Relaxed structures from a DFT study of Pt on Si's site at the 90° Shockley partial in Si (Fd-3m)

They can include metastable forms and reference structures, such as a clean host or a free molecule. Learned potentials proposed many of the starting structures, and made any amorphous part.

The defect in the dipole's cell (PtSi575, charge +1, net moment 1 μB), relaxed in r2SCAN:
576
Lattice="18.8602 -18.9094 0.0129 21.0645 18.9094 -0.0214 0 0 15.3992" pbc="T T T"
Si 19.646 -16.153 0.02
Si 21.834 -15.35 0.02
Si 15.077 -12.996 0.018
Si 21.74 -12.992 0.014
Si 17.298 -12.205 0.018
Si 23.926 -12.161 0.012
Si 10.572 -9.837 0.021
Si 17.26 -9.84 0.014
Si 23.899 -9.819 0.008
Si 19.485 -9.06 0.011
Si 19.506 -6.702 0.011
Si 8.26 -5.887 0.012
Si 15.072 -5.89 0.005
Si 21.731 -5.919 0.006
Si 28.335 -5.921 0.022
Si 21.815 -3.567 0.005
Si 28.382 -3.572 0.031
Si 15.162 -3.525 0.004
Si 3.681 -2.762 0.022
Si 17.434 -2.756 0.003
Si 24.041 -2.796 -0.004
Si 17.725 -0.406 0.011
Si 1.085 0.392 0.031
Si 20.244 2.743 0.004
Si 34.032 2.71 0.02
Si 7.341 2.79 0.001
Si 13.741 2.898 0.015
Si 22.492 3.535 0.001
Si 36.243 3.549 0.007
Si 15.951 3.608 0.005
Si 16.015 5.944 0.008
Si 22.618 5.893 0.004
Si 29.429 5.883 0.038
Si 18.226 6.71 0.002
Si 24.865 6.664 0.01
Si 31.659 6.685 0.006
Si 24.899 9.035 0.004
Si 11.642 9.071 -0.01
Si 18.248 9.057 0.005
Si 13.849 9.831 0.024
Si 20.458 9.845 -0.001
Si 27.132 9.821 0.018
Si 20.423 12.201 -0.003
Si 27.104 12.199 0.004
Si 16.021 12.946 -0.011
Si 22.634 12.986 -0.003
Si 22.538 15.347 -0.006
Si 18.106 16.132 -0.009
Si 3.35 -0.403 0.082
Si 7.629 0.427 0.072
Si 29.415 3.523 0.099
Si 13.825 12.166 0.057
Si 30.595 -2.841 0.157
Si 13.344 0.615 0.26
Si 31.132 -0.596 0.663
Si 11.131 0.618 1.254
Si 33.339 -0.596 1.668
Si 11.715 -3.423 1.807
Si 27.58 -0.345 1.846
Si 10.577 2.87 1.759
Si 25.946 3.436 1.812
Si 16.334 -16.147 1.947
Si 18.536 -15.347 1.947
Si 18.427 -12.989 1.941
Si 25.025 -12.959 1.923
Si 13.913 -12.248 1.945
Si 20.635 -12.199 1.938
Si 13.9 -9.856 1.934
Si 20.598 -9.842 1.934
Si 27.187 -9.815 1.906
Si 16.137 -9.06 1.942
Si 29.404 -9.086 1.925
Si 9.438 -9.038 1.947
Si 22.807 -9.042 1.934
Si 29.398 -6.764 1.931
Si 16.164 -6.684 1.942
Si 22.831 -6.69 1.931
Si 9.436 -6.635 1.933
Si 18.409 -5.909 1.938
Si 25.047 -5.905 1.923
Si 11.687 -5.822 1.871
Si 18.505 -3.546 1.941
Si 25.13 -3.55 1.921
Si 33.748 -2.887 1.93
Si 20.753 -2.759 1.93
Si 14.051 -2.699 1.909
Si 27.336 -2.739 1.928
Si 21.02 -0.408 1.913
Si 23.286 0.376 1.861
Si 37.714 0.4 1.917
Si 23.632 2.72 1.89
Si 4.079 2.758 1.935
Si 16.96 2.757 1.936
Si 32.781 3.398 1.949
Si 19.187 3.545 1.932
Si 6.229 3.608 1.905
Si 12.71 3.734 1.92
Si 26.022 5.833 1.89
Si 32.741 5.812 1.93
Si 19.297 5.901 1.928
Si 12.734 6.043 1.93
Si 14.949 6.743 1.934
Si 21.522 6.692 1.926
Si 8.344 6.771 1.861
Si 28.273 9.031 1.943
Si 14.953 9.071 1.945
Si 21.558 9.052 1.927
Si 17.154 9.849 1.929
Si 23.784 9.834 1.926
Si 17.117 12.193 1.928
Si 23.759 12.201 1.925
Si 19.312 12.985 1.924
Si 25.981 13.002 1.929
Si 19.211 15.337 1.917
Si 21.4 16.137 1.918
Si 21.085 18.497 1.927
Si 31.592 -6.002 2.019
Si 4.834 -3.54 1.951
Si 7.056 -2.709 1.958
Si 14.521 -0.37 2.009
Si 4.48 0.41 2.002
Si 16.738 0.402 1.96
Si 30.444 2.675 2.046
Si 28.273 6.634 1.962
Si 31.572 -3.676 2.089
Si 6.792 -0.342 2.107
Si 29.798 0.376 2.303
Si 11.229 -0.34 3.462
Si 34.26 0.341 3.683
Si 9.468 3.685 3.695
Si 26.09 -9.065 3.837
Si 26.091 -6.736 3.847
Si 12.791 -6.63 3.827
Si 28.3 -6.013 3.842
Si 28.316 -3.696 3.842
Si 21.841 -3.552 3.849
Si 24.066 -2.76 3.846
Si 10.655 -2.648 3.755
Si 24.281 -0.407 3.816
Si 36.571 -0.418 3.789
Si 1.105 0.399 3.849
Si 26.498 0.373 3.772
Si 20.276 2.742 3.845
Si 27.006 2.693 3.833
Si 34.014 2.708 3.844
Si 13.682 2.788 3.828
Si 22.536 3.531 3.83
Si 36.234 3.535 3.846
Si 22.638 5.892 3.838
Si 9.45 6.011 3.764
Si 24.891 6.65 3.831
Si 24.922 9.037 3.836
Si 20.415 12.19 3.849
Si 27.147 12.249 3.85
Si 22.624 12.976 3.848
Si 22.52 15.334 3.843
Si 18.11 16.144 3.84
Si 19.653 -16.15 3.873
Si 21.839 -15.345 3.872
Si 15.075 -13.008 3.865
Si 21.737 -12.993 3.864
Si 17.297 -12.212 3.865
Si 23.929 -12.193 3.857
Si 10.552 -9.869 3.868
Si 17.266 -9.847 3.861
Si 23.891 -9.849 3.855
Si 19.49 -9.061 3.859
Si 12.779 -9.03 3.85
Si 19.518 -6.701 3.857
Si 15.051 -5.869 3.865
Si 21.742 -5.906 3.855
Si 8.322 -5.805 3.867
Si 34.815 -3.607 3.881
Si 15.12 -3.492 3.87
Si 8.308 -3.39 3.856
Si 3.656 -2.772 3.866
Si 17.411 -2.744 3.867
Si 3.337 -0.411 3.872
Si 17.711 -0.394 3.921
Si 13.424 0.429 3.9
Si 19.98 0.393 3.871
Si 7.295 2.892 3.856
Si 15.899 3.557 3.856
Si 29.366 5.825 3.922
Si 15.992 5.91 3.859
Si 31.618 6.638 3.86
Si 18.209 6.689 3.852
Si 11.642 6.779 3.851
Si 18.238 9.04 3.851
Si 11.637 9.1 3.857
Si 13.856 9.823 3.877
Si 20.448 9.833 3.852
Si 27.154 9.856 3.858
Si 13.839 12.147 3.909
Si 16.02 12.959 3.863
Si 30.459 -2.855 4.019
Si 29.344 3.427 3.979
Si 7.701 0.602 4.123
Si 29.899 -0.601 4.511
Si 9.905 0.609 5.124
Si 27.688 -0.607 5.514
Si 10.444 2.853 5.627
Si 11.705 -3.434 5.74
Si 33.413 -0.427 5.714
Si 37.703 0.392 5.709
Si 8.358 6.752 5.713
Si 21.107 18.503 5.747
Si 16.312 -16.157 5.795
Si 18.519 -15.358 5.797
Si 18.418 -12.999 5.793
Si 25.025 -12.944 5.796
Si 13.946 -12.205 5.788
Si 20.627 -12.209 5.79
Si 20.589 -9.852 5.787
Si 13.917 -9.83 5.773
Si 27.194 -9.824 5.758
Si 22.796 -9.06 5.78
Si 29.396 -9.05 5.788
Si 9.432 -9.048 5.793
Si 16.152 -9.047 5.783
Si 16.178 -6.68 5.779
Si 22.815 -6.713 5.78
Si 29.391 -6.724 5.793
Si 9.433 -6.647 5.788
Si 31.598 -5.991 5.841
Si 18.422 -5.906 5.78
Si 25.025 -5.941 5.773
Si 11.679 -5.832 5.765
Si 4.818 -3.557 5.783
Si 25.084 -3.606 5.774
Si 18.526 -3.547 5.778
Si 27.292 -2.888 5.763
Si 20.775 -2.753 5.776
Si 33.701 -2.79 5.783
Si 7.026 -2.712 5.772
Si 14.011 -2.694 5.818
Si 21.056 -0.403 5.786
Si 4.319 0.404 5.824
Si 16.579 0.408 5.843
Si 23.296 0.399 5.767
Si 23.606 2.747 5.768
Si 4.083 2.769 5.785
Si 16.955 2.75 5.78
Si 19.194 3.537 5.77
Si 25.878 3.526 5.761
Si 32.868 3.511 5.792
Si 6.239 3.63 5.801
Si 12.655 3.591 5.753
Si 12.702 5.937 5.763
Si 19.3 5.896 5.773
Si 25.982 5.886 5.778
Si 32.79 5.883 5.781
Si 14.915 6.701 5.784
Si 21.531 6.679 5.769
Si 28.236 6.663 5.815
Si 14.936 9.042 5.8
Si 21.561 9.04 5.771
Si 28.262 9.048 5.791
Si 17.146 9.818 5.777
Si 23.789 9.813 5.769
Si 17.12 12.16 5.774
Si 23.756 12.183 5.767
Si 19.308 12.983 5.773
Si 25.974 12.987 5.773
Si 19.215 15.341 5.768
Si 21.406 16.138 5.77
Si 31.571 -3.668 5.894
Si 6.527 -0.376 5.884
Si 14.257 -0.332 5.946
Si 30.642 2.684 5.895
Si 31.226 0.374 6.167
Si 9.811 -0.373 7.309
Si 26.772 0.333 7.532
Si 10.404 -2.682 7.597
Si 24.448 -0.412 7.634
Si 34.518 0.373 7.602
Si 9.464 3.679 7.586
Si 9.441 6.002 7.64
Si 19.649 -16.153 7.721
Si 21.836 -15.35 7.721
Si 15.076 -12.996 7.718
Si 21.742 -12.992 7.714
Si 17.297 -12.202 7.719
Si 23.927 -12.161 7.712
Si 10.551 -9.865 7.72
Si 17.264 -9.836 7.714
Si 23.9 -9.819 7.707
Si 12.786 -9.052 7.7
Si 19.489 -9.052 7.711
Si 26.107 -9.035 7.684
Si 12.812 -6.667 7.676
Si 19.517 -6.691 7.71
Si 26.126 -6.696 7.697
Si 8.259 -5.886 7.712
Si 15.067 -5.896 7.705
Si 21.745 -5.902 7.706
Si 28.337 -5.924 7.719
Si 28.381 -3.58 7.724
Si 34.803 -3.63 7.686
Si 8.183 -3.513 7.7
Si 15.162 -3.529 7.703
Si 21.847 -3.543 7.705
Si 3.681 -2.764 7.722
Si 17.435 -2.757 7.702
Si 24.082 -2.753 7.696
Si 17.73 -0.407 7.709
Si 36.726 -0.412 7.665
Si 1.086 0.392 7.732
Si 19.968 0.396 7.689
Si 20.261 2.744 7.7
Si 27.031 2.689 7.667
Si 34.02 2.708 7.72
Si 7.341 2.79 7.702
Si 13.743 2.898 7.713
Si 22.515 3.538 7.697
Si 36.231 3.548 7.708
Si 15.953 3.609 7.701
Si 29.366 5.828 7.728
Si 16.018 5.944 7.708
Si 22.622 5.895 7.702
Si 31.614 6.643 7.704
Si 18.231 6.709 7.701
Si 24.867 6.665 7.71
Si 11.643 6.753 7.681
Si 24.899 9.033 7.706
Si 11.638 9.079 7.689
Si 18.251 9.056 7.705
Si 13.847 9.834 7.724
Si 20.462 9.841 7.699
Si 27.132 9.822 7.719
Si 20.425 12.198 7.697
Si 27.104 12.198 7.705
Si 16.019 12.944 7.689
Si 22.638 12.976 7.698
Si 22.54 15.34 7.695
Si 18.103 16.132 7.69
Si 3.35 -0.404 7.782
Si 7.628 0.427 7.772
Si 29.339 3.432 7.755
Si 13.821 12.168 7.757
Si 30.594 -2.846 7.856
Si 13.342 0.617 7.959
Si 31.131 -0.601 8.359
Si 11.13 0.62 8.953
Si 33.338 -0.6 9.362
Si 11.714 -3.425 9.505
Si 10.577 2.872 9.458
Si 16.332 -16.148 9.643
Si 18.533 -15.347 9.645
Si 18.428 -12.989 9.639
Si 25.026 -12.959 9.623
Si 13.901 -12.255 9.641
Si 20.635 -12.199 9.637
Si 13.894 -9.862 9.632
Si 20.599 -9.842 9.632
Si 27.187 -9.815 9.606
Si 16.133 -9.063 9.64
Si 29.401 -9.081 9.628
Si 9.432 -9.045 9.647
Si 22.807 -9.042 9.633
Si 29.395 -6.758 9.637
Si 16.164 -6.686 9.64
Si 22.833 -6.692 9.63
Si 9.434 -6.64 9.632
Si 18.41 -5.909 9.635
Si 25.047 -5.908 9.622
Si 11.684 -5.825 9.57
Si 25.135 -3.557 9.623
Si 18.511 -3.544 9.637
Si 33.744 -2.89 9.63
Si 20.761 -2.755 9.626
Si 14.049 -2.701 9.606
Si 21.034 -0.403 9.606
Si 27.611 -0.427 9.575
Si 23.306 0.384 9.554
Si 37.712 0.4 9.615
Si 23.618 2.731 9.616
Si 4.08 2.757 9.635
Si 16.962 2.756 9.631
Si 32.736 3.387 9.638
Si 19.189 3.545 9.624
Si 25.911 3.484 9.634
Si 6.23 3.608 9.605
Si 12.71 3.736 9.617
Si 32.724 5.801 9.626
Si 19.301 5.899 9.629
Si 25.996 5.855 9.63
Si 12.734 6.045 9.627
Si 14.95 6.744 9.632
Si 21.528 6.689 9.629
Si 8.344 6.771 9.562
Si 21.56 9.049 9.629
Si 28.269 9.022 9.643
Si 14.953 9.072 9.644
Si 17.154 9.849 9.628
Si 23.79 9.819 9.637
Si 17.116 12.193 9.627
Si 23.762 12.191 9.631
Si 19.311 12.984 9.623
Si 25.981 13 9.63
Si 19.211 15.336 9.615
Si 21.399 16.135 9.616
Si 21.084 18.495 9.627
Si 31.59 -5.999 9.722
Si 4.833 -3.542 9.651
Si 27.35 -2.78 9.65
Si 7.056 -2.71 9.657
Si 14.52 -0.372 9.705
Si 4.48 0.41 9.702
Si 16.735 0.402 9.654
Si 30.382 2.651 9.747
Si 28.256 6.623 9.669
Si 31.567 -3.673 9.794
Si 6.792 -0.343 9.807
Si 29.805 0.346 10.027
Si 11.229 -0.341 11.16
Si 34.255 0.34 11.378
Si 9.469 3.686 11.394
Si 26.09 -9.066 11.538
Si 12.777 -9.033 11.548
Si 26.091 -6.738 11.547
Si 12.789 -6.633 11.525
Si 21.839 -3.554 11.547
Si 24.065 -2.764 11.541
Si 10.654 -2.649 11.453
Si 24.274 -0.411 11.516
Si 36.567 -0.418 11.486
Si 1.105 0.399 11.547
Si 26.492 0.362 11.459
Si 20.257 2.741 11.549
Si 33.999 2.707 11.529
Si 13.682 2.787 11.524
Si 22.507 3.532 11.53
Si 36.223 3.533 11.536
Si 9.451 6.011 11.464
Si 11.642 6.78 11.55
Si 18.238 9.039 11.55
Si 20.415 12.19 11.548
Si 22.623 12.975 11.548
Si 22.52 15.334 11.541
Si 18.109 16.144 11.539
Si 19.652 -16.15 11.569
Si 21.838 -15.345 11.57
Si 15.073 -13.01 11.558
Si 21.737 -12.994 11.562
Si 17.296 -12.214 11.561
Si 23.929 -12.194 11.557
Si 10.549 -9.873 11.567
Si 23.891 -9.85 11.554
Si 17.265 -9.848 11.558
Si 19.489 -9.062 11.557
Si 19.517 -6.702 11.554
Si 28.3 -6.018 11.561
Si 15.049 -5.871 11.562
Si 21.741 -5.908 11.552
Si 8.321 -5.808 11.566
Si 28.32 -3.702 11.569
Si 34.814 -3.606 11.58
Si 15.118 -3.494 11.567
Si 8.308 -3.392 11.555
Si 3.656 -2.772 11.566
Si 17.409 -2.746 11.561
Si 3.336 -0.411 11.571
Si 17.705 -0.396 11.614
Si 13.424 0.429 11.598
Si 19.973 0.391 11.56
Si 26.994 2.675 11.621
Si 7.297 2.892 11.556
Si 15.899 3.557 11.552
Si 29.36 5.816 11.627
Si 15.992 5.909 11.557
Si 22.633 5.891 11.553
Si 24.892 6.633 11.571
Si 31.613 6.632 11.561
Si 18.209 6.688 11.551
Si 24.923 9.025 11.564
Si 11.637 9.101 11.557
Si 13.856 9.823 11.577
Si 20.448 9.833 11.552
Si 27.154 9.848 11.562
Si 13.839 12.146 11.609
Si 27.147 12.243 11.55
Si 16.019 12.96 11.562
Si 30.457 -2.848 11.732
Si 29.333 3.419 11.709
Si 7.702 0.602 11.823
Si 29.898 -0.594 12.244
Si 9.905 0.608 12.823
Si 27.664 -0.578 13.223
Si 10.446 2.853 13.327
Si 11.704 -3.435 13.438
Si 33.411 -0.421 13.414
Si 37.7 0.392 13.406
Si 8.358 6.752 13.413
Si 21.105 18.504 13.444
Si 16.308 -16.157 13.487
Si 18.517 -15.359 13.492
Si 18.416 -12.999 13.49
Si 25.025 -12.944 13.496
Si 13.954 -12.203 13.483
Si 20.626 -12.21 13.488
Si 20.587 -9.853 13.485
Si 13.919 -9.827 13.471
Si 27.194 -9.824 13.459
Si 9.432 -9.052 13.493
Si 22.796 -9.06 13.478
Si 29.398 -9.055 13.492
Si 16.153 -9.048 13.481
Si 9.432 -6.65 13.487
Si 16.176 -6.681 13.477
Si 22.812 -6.714 13.479
Si 29.394 -6.731 13.502
Si 31.6 -5.991 13.542
Si 18.418 -5.911 13.478
Si 25.024 -5.944 13.472
Si 11.679 -5.833 13.463
Si 4.818 -3.557 13.482
Si 18.515 -3.553 13.474
Si 25.077 -3.607 13.474
Si 27.282 -2.874 13.486
Si 20.761 -2.764 13.472
Si 33.702 -2.785 13.484
Si 7.026 -2.712 13.471
Si 14.011 -2.695 13.516
Si 21.025 -0.417 13.479
Si 4.319 0.405 13.522
Si 16.578 0.408 13.541
Si 23.254 0.379 13.456
Si 23.556 2.721 13.473
Si 4.082 2.77 13.483
Si 16.947 2.75 13.481
Si 19.181 3.538 13.471
Si 32.887 3.515 13.489
Si 6.239 3.63 13.5
Si 12.657 3.589 13.452
Si 25.998 5.816 13.528
Si 12.702 5.935 13.461
Si 19.294 5.897 13.475
Si 32.799 5.888 13.478
Si 28.242 6.645 13.531
Si 14.915 6.699 13.482
Si 21.524 6.682 13.474
Si 14.936 9.04 13.498
Si 21.557 9.043 13.474
Si 28.259 9.035 13.493
Si 17.145 9.818 13.476
Si 23.785 9.822 13.475
Si 17.12 12.161 13.473
Si 23.754 12.189 13.469
Si 19.307 12.984 13.472
Si 25.973 12.987 13.472
Si 19.215 15.342 13.466
Si 21.406 16.14 13.467
Si 31.575 -3.667 13.598
Si 6.527 -0.377 13.583
Si 14.257 -0.332 13.644
Si 30.654 2.711 13.623
Si 25.834 3.41 13.575
Si 31.231 0.395 13.884
Si 9.812 -0.373 15.008
Si 26.603 0.375 15.209
Si 10.406 -2.682 15.296
Si 24.368 -0.465 15.33
Si 34.52 0.373 15.304
Pt 27.172 2.652 15.342
Si 9.465 3.678 15.286
Si 9.442 6.002 15.34
Si 12.802 -9.035 15.4
Si 26.106 -9.034 15.384
Si 12.819 -6.654 15.375
Si 26.125 -6.694 15.398
Si 34.805 -3.627 15.385
Si 8.183 -3.513 15.399
Si 36.727 -0.412 15.365
Si 19.961 0.394 15.39
Si 11.645 6.747 15.381
